Relaxed surfaces of NC15Si16 (I-43m)

Miller indices refer to the conventional cell with roughly a = 8.7 Å. A slab's termination, or an adsorbate's site, needn't be the most stable one. Unless it was free, the lattice is the bulk crystal's, which may come from another functional.

A (110) slab (30 C, 2 N and 32 Si atoms), relaxed in r2SCAN with the first 32 atoms held:
64
Lattice="7.5237 0 0 -2.5079 7.0934 0 0 0 24.4803" pbc="T T F"
Si 4.389 0.883 9.943
Si 1.872 2.648 9.921
Si -0.63 4.433 9.943
C 5.002 4.431 9.946
C 2.51 6.193 9.946
Si 4.389 6.207 9.938
C 2.51 0.898 9.951
C 0.01 2.666 9.951
C 0 0 11.477
C 5.002 1.779 11.477
Si 6.893 1.775 11.477
N 2.508 3.547 11.477
Si 4.414 3.547 11.477
C 0.01 5.309 11.477
Si 1.872 5.344 11.477
Si -0.625 7.091 11.477
C 2.51 0.898 13.003
Si 4.389 0.883 13.012
Si 1.872 2.648 13.034
C 0.01 2.666 13.003
Si -0.63 4.433 13.012
C 5.002 4.431 13.009
C 2.51 6.193 13.009
Si 4.389 6.207 13.017
Si 1.881 0.003 14.546
Si -0.625 1.775 14.546
C 5.016 1.773 14.549
C 2.51 3.55 14.534
C 0 5.32 14.549
C 0.002 0.003 14.563
Si 4.389 3.55 14.551
Si 1.883 5.321 14.551
C 2.533 0.919 6.857
C 0.022 2.694 6.857
C 5.029 4.453 6.862
C 2.522 6.226 6.862
Si 4.27 0.71 7.101
Si 1.76 2.489 7.106
Si -0.753 4.262 7.101
Si 4.262 6.028 7.105
Si 1.89 0.022 8.329
Si -0.609 1.789 8.329
Si 4.4 3.555 8.335
Si 1.885 5.333 8.335
C 0.017 0.024 8.393
C 5.039 1.792 8.4
C 2.525 3.571 8.422
C 0.01 5.349 8.4
C 2.519 0.919 16.089
C 0.026 2.681 16.089
C 5.029 4.457 16.111
C 2.525 6.227 16.111
Si 4.386 6.203 16.096
Si 4.407 0.904 16.154
Si 1.904 2.692 16.154
Si -0.616 4.456 16.154
Si 6.789 1.616 17.376
Si 4.268 3.35 17.412
Si 1.736 5.141 17.412
Si -0.739 6.939 17.376
N 0.047 0.067 17.465
C 5.06 1.77 17.652
C 2.522 3.567 17.653
C -0.018 5.36 17.652

A (100) slab (45 C, 3 N and 48 Si atoms), relaxed in r2SCAN with the first 32 atoms held:
96
Lattice="8.6877 0 0 0 8.6877 0 0 0 25.6904" pbc="T T F"
C 2.162 0.004 11.224
C 0.004 2.162 11.224
C 4.348 2.182 11.204
C 2.182 4.348 11.204
C 6.506 4.34 11.204
C 4.34 6.506 11.204
C 8.684 6.526 11.224
C 6.526 8.684 11.224
Si 3.259 1.089 12.297
Si 7.587 1.101 12.285
Si 1.089 3.259 12.297
Si 5.432 3.255 12.301
Si 3.255 5.432 12.301
Si 7.599 5.429 12.297
Si 1.101 7.587 12.285
Si 5.429 7.599 12.297
N 0 0 13.386
C 4.344 0 13.386
C 2.162 2.162 13.382
C 6.526 2.162 13.39
C 0 4.344 13.386
C 4.344 4.344 13.386
C 2.162 6.526 13.39
C 6.526 6.526 13.382
Si 1.101 1.101 14.487
Si 5.429 1.089 14.474
Si 3.255 3.255 14.471
Si 7.599 3.259 14.474
Si 1.089 5.429 14.474
Si 5.432 5.432 14.471
Si 3.259 7.599 14.474
Si 7.587 7.587 14.487
C 1.586 0.596 7.085
C 0.596 1.586 7.085
C 3.766 2.772 7.137
C 2.772 3.766 7.137
C 5.916 4.922 7.137
C 4.922 5.916 7.137
C 8.091 7.101 7.085
C 7.101 8.091 7.085
Si 7.719 0.968 7.889
Si 3.143 1.201 7.909
Si 1.201 3.143 7.909
Si 5.324 3.364 7.913
Si 3.364 5.324 7.913
Si 7.487 5.544 7.909
Si 5.544 7.487 7.909
Si 0.968 7.719 7.889
C 4.344 0 8.846
C 6.506 2.181 8.849
C 0 4.344 8.846
C 2.181 6.506 8.849
C 0 0 9.196
C 2.18 2.18 9.208
N 4.344 4.344 9.228
C 6.508 6.508 9.208
Si 5.43 1.084 10.026
Si 7.604 3.257 10.026
Si 1.084 5.43 10.026
Si 3.257 7.604 10.026
Si 1.086 1.086 10.184
Si 3.255 3.255 10.196
Si 5.433 5.433 10.196
Si 7.602 7.602 10.184
C 6.53 0.004 15.536
C 4.337 2.177 15.547
C 8.684 2.158 15.536
C 2.177 4.337 15.547
C 6.511 4.351 15.547
C 0.004 6.53 15.536
C 4.351 6.511 15.547
C 2.158 8.684 15.536
Si 5.433 3.255 16.62
Si 3.255 5.433 16.62
Si 3.253 1.086 16.659
Si 7.601 1.087 16.665
Si 1.086 3.253 16.659
Si 7.601 5.435 16.659
Si 1.087 7.601 16.665
Si 5.435 7.601 16.659
N 4.344 4.344 17.605
C 0 0 17.735
C 4.344 0 17.705
C 2.185 2.185 17.718
C 6.493 2.194 17.699
C 0 4.344 17.705
C 2.194 6.493 17.699
C 6.503 6.503 17.718
Si 1.094 1.094 18.887
Si 5.406 1.113 18.855
Si 3.279 3.279 18.868
Si 7.574 3.281 18.855
Si 1.113 5.406 18.855
Si 5.409 5.409 18.868
Si 3.281 7.574 18.855
Si 7.594 7.594 18.887

A (111) slab (75 C, 5 N and 80 Si atoms), relaxed in r2SCAN with the first 64 atoms held:
160
Lattice="12.2862 0 0 6.1431 10.6402 0 0 0 24.3966" pbc="T T F"
C 3.072 1.773 10.003
C 6.143 1.779 9.989
C 9.215 1.773 10.003
C 12.286 1.762 10.013
C 4.612 4.431 9.989
C 7.674 4.431 9.989
C 10.76 4.444 10.006
C 13.812 4.444 10.006
C 6.143 7.093 10.003
C 9.229 7.097 10.006
N 12.286 7.093 10.003
C 15.343 7.097 10.006
C 10.755 9.739 10.006
C 13.818 9.739 10.006
C 7.669 9.759 10.013
C 16.903 9.759 10.013
Si 3.074 1.775 11.887
Si 6.143 1.775 11.881
Si 9.212 1.775 11.887
Si 12.286 1.797 11.876
Si 4.609 4.433 11.881
Si 7.678 4.433 11.881
Si 10.752 4.43 11.885
Si 13.821 4.43 11.885
Si 6.143 7.091 11.887
Si 9.212 7.096 11.885
Si 12.286 7.093 11.91
Si 15.36 7.096 11.885
Si 7.7 9.742 11.876
Si 16.873 9.742 11.876
Si 10.747 9.754 11.885
Si 13.826 9.754 11.885
N 0 0 12.511
C 3.057 0.003 12.513
C 6.143 0 12.511
C 9.229 0.003 12.513
C 1.531 2.646 12.513
C 10.755 2.646 12.513
C 4.617 2.666 12.521
C 7.669 2.666 12.521
C 3.072 5.32 12.511
C 6.143 5.309 12.521
C 9.215 5.32 12.511
C 12.286 5.325 12.497
C 4.617 7.991 12.513
C 7.669 7.991 12.513
C 10.755 7.978 12.497
C 13.818 7.978 12.497
Si 0 0 14.418
Si 3.074 0.003 14.393
Si 9.212 0.003 14.393
Si 4.587 2.648 14.384
Si 7.7 2.648 14.384
Si 1.539 2.661 14.393
Si 10.747 2.661 14.393
Si 6.143 5.344 14.384
Si 9.217 5.321 14.395
Si 12.286 5.321 14.389
Si 15.355 5.321 14.395
Si 4.609 7.977 14.393
Si 7.678 7.977 14.393
Si 10.752 7.979 14.389
Si 13.821 7.979 14.389
Si 12.286 10.637 14.395
Si 0 0 6.511
Si 4.752 2.743 6.583
Si 7.534 2.743 6.583
Si 6.143 5.153 6.583
Si 12.286 5.387 6.635
Si 10.809 7.946 6.635
Si 13.764 7.946 6.635
Si 3.081 0.013 7.168
Si 9.205 0.013 7.168
Si 1.552 2.662 7.168
Si 10.734 2.662 7.168
Si 9.241 5.335 7.161
Si 15.331 5.335 7.161
Si 4.614 7.965 7.168
Si 7.672 7.965 7.168
Si 12.286 10.61 7.161
C 1.518 0.877 7.444
C 4.624 0.929 7.421
C 7.662 0.929 7.421
C 10.768 0.877 7.444
C 3.116 3.54 7.421
C 9.17 3.54 7.421
C 12.286 3.572 7.417
C 4.635 6.171 7.421
C 7.651 6.171 7.421
C 6.143 8.887 7.444
C 9.236 8.854 7.417
C 15.336 8.854 7.417
C 10.779 6.223 7.506
C 13.794 6.223 7.506
C 12.286 8.834 7.506
N 6.143 3.547 7.626
Si 1.537 0.887 9.377
Si 4.609 0.889 9.37
Si 7.677 0.889 9.37
Si 10.749 0.887 9.377
Si 3.074 3.548 9.37
Si 6.143 3.547 9.384
Si 9.212 3.548 9.37
Si 12.286 3.554 9.372
Si 4.608 6.204 9.37
Si 7.678 6.204 9.37
Si 10.74 6.201 9.357
Si 13.833 6.201 9.357
Si 6.143 8.865 9.377
Si 9.221 8.863 9.372
Si 12.286 8.879 9.357
Si 15.351 8.863 9.372
N 6.143 3.547 14.749
C 1.529 0.883 14.951
C 4.614 0.895 14.998
C 7.672 0.895 14.998
C 10.757 0.883 14.951
C 3.082 3.549 14.998
C 9.204 3.549 14.998
C 12.286 3.546 14.982
C 4.611 6.197 14.998
C 7.675 6.197 14.998
C 10.754 6.209 14.978
C 13.818 6.209 14.978
C 6.143 8.874 14.951
C 9.214 8.867 14.982
C 12.286 8.862 14.978
C 15.358 8.867 14.982
Si 1.526 0.881 16.947
Si 10.761 0.881 16.947
Si 10.801 6.236 16.936
Si 13.772 6.236 16.936
Si 12.286 8.809 16.936
Si 6.143 8.879 16.947
Si 4.641 0.893 16.99
Si 7.645 0.893 16.99
Si 12.286 3.544 17.005
Si 3.094 3.573 16.99
Si 9.193 3.573 16.99
Si 4.596 6.175 16.99
Si 7.69 6.175 16.99
Si 9.212 8.868 17.005
Si 15.36 8.868 17.005
C 3.074 1.775 17.304
C 9.212 1.775 17.304
C 10.755 4.467 17.339
C 13.817 4.467 17.339
C 6.143 7.091 17.304
C 9.246 7.081 17.339
N 12.286 7.093 17.33
C 15.326 7.081 17.339
C 10.777 9.733 17.339
C 13.796 9.733 17.339
C 12.286 1.771 17.359
C 7.676 9.755 17.359
C 16.896 9.755 17.359
C 6.143 1.767 17.537
C 4.602 4.437 17.537
C 7.685 4.437 17.537
Si 6.143 3.547 17.664

A (211) slab (45 C, 3 N and 48 Si atoms), relaxed in r2SCAN with the first 32 atoms held:
96
Lattice="7.5237 0 0 0 12.2862 0 0 0 23.4801" pbc="T T F"
Si 1.877 1.535 10.409
C 7.51 1.531 10.408
C 0.002 4.617 10.421
Si 1.881 4.609 10.407
C 0.002 7.669 10.421
Si 1.881 7.678 10.407
Si 1.877 10.752 10.409
C 7.51 10.755 10.408
C 2.517 0 11.285
Si 4.38 0 11.321
C 2.508 3.072 11.297
Si 4.391 3.074 11.298
C 2.494 6.143 11.302
Si 4.385 6.143 11.298
C 2.508 9.215 11.297
Si 4.391 9.212 11.298
C 5.018 1.531 12.17
Si 6.897 1.539 12.184
C 5.025 4.617 12.189
Si 6.888 4.587 12.172
C 5.025 7.669 12.189
Si 6.888 7.7 12.172
Si 6.897 10.747 12.184
C 5.018 10.755 12.17
C 0 0 13.07
Si 1.883 0 13.067
C 0.002 3.086 13.073
Si 1.881 3.069 13.073
N 0 6.143 13.07
Si 1.906 6.143 13.07
C 0.002 9.2 13.073
Si 1.881 9.217 13.073
C 5.187 0.746 7.132
Si 6.817 1.467 7.133
Si 6.819 4.678 7.07
C 5.185 5.396 7.069
C 5.185 6.89 7.069
Si 6.819 7.609 7.07
Si 6.817 10.819 7.133
C 5.187 11.54 7.132
Si 2.005 3.07 7.455
Si 2.005 9.217 7.455
C 0.262 0 7.58
C 0.244 6.143 7.579
C 7.497 3.075 7.684
C 7.497 9.211 7.684
Si 1.979 0 8
Si 1.948 6.143 8.036
Si 4.402 1.499 8.613
C 2.554 1.566 8.643
C 2.537 4.567 8.618
Si 4.403 4.662 8.596
Si 4.403 7.624 8.596
C 2.537 7.719 8.618
C 2.554 10.72 8.643
Si 4.402 10.787 8.613
C 5.029 3.065 9.441
C 5.029 9.222 9.441
Si 6.891 0 9.516
Si 6.899 3.076 9.506
Si 6.874 6.143 9.529
Si 6.899 9.21 9.506
N 4.997 0 9.637
C 5.001 6.143 9.597
C 2.492 1.539 13.941
Si 4.364 1.532 13.942
C 2.521 4.616 13.943
C 2.521 7.67 13.943
C 2.492 10.748 13.941
Si 4.364 10.754 13.942
Si 4.393 4.589 14.003
Si 4.393 7.697 14.003
C 5.001 0 14.763
C 5.106 6.143 14.808
Si 6.882 0 14.897
C 5.053 3.056 14.874
Si 6.933 3.078 14.949
C 5.053 9.23 14.874
Si 6.933 9.208 14.949
Si 6.978 6.143 15.019
C 0.01 1.516 15.64
C 0.01 10.77 15.64
C 0.081 4.602 15.673
C 0.081 7.684 15.673
Si 1.798 1.492 15.822
Si 1.886 4.538 15.822
Si 1.886 7.748 15.822
Si 1.798 10.794 15.822
C 2.724 6.143 16.319
N 2.472 0 16.434
Si 4.216 0 16.481
Si 4.282 2.52 16.521
C 2.595 2.986 16.521
C 2.595 9.3 16.521
Si 4.282 9.766 16.521
Si 4.467 6.143 16.58
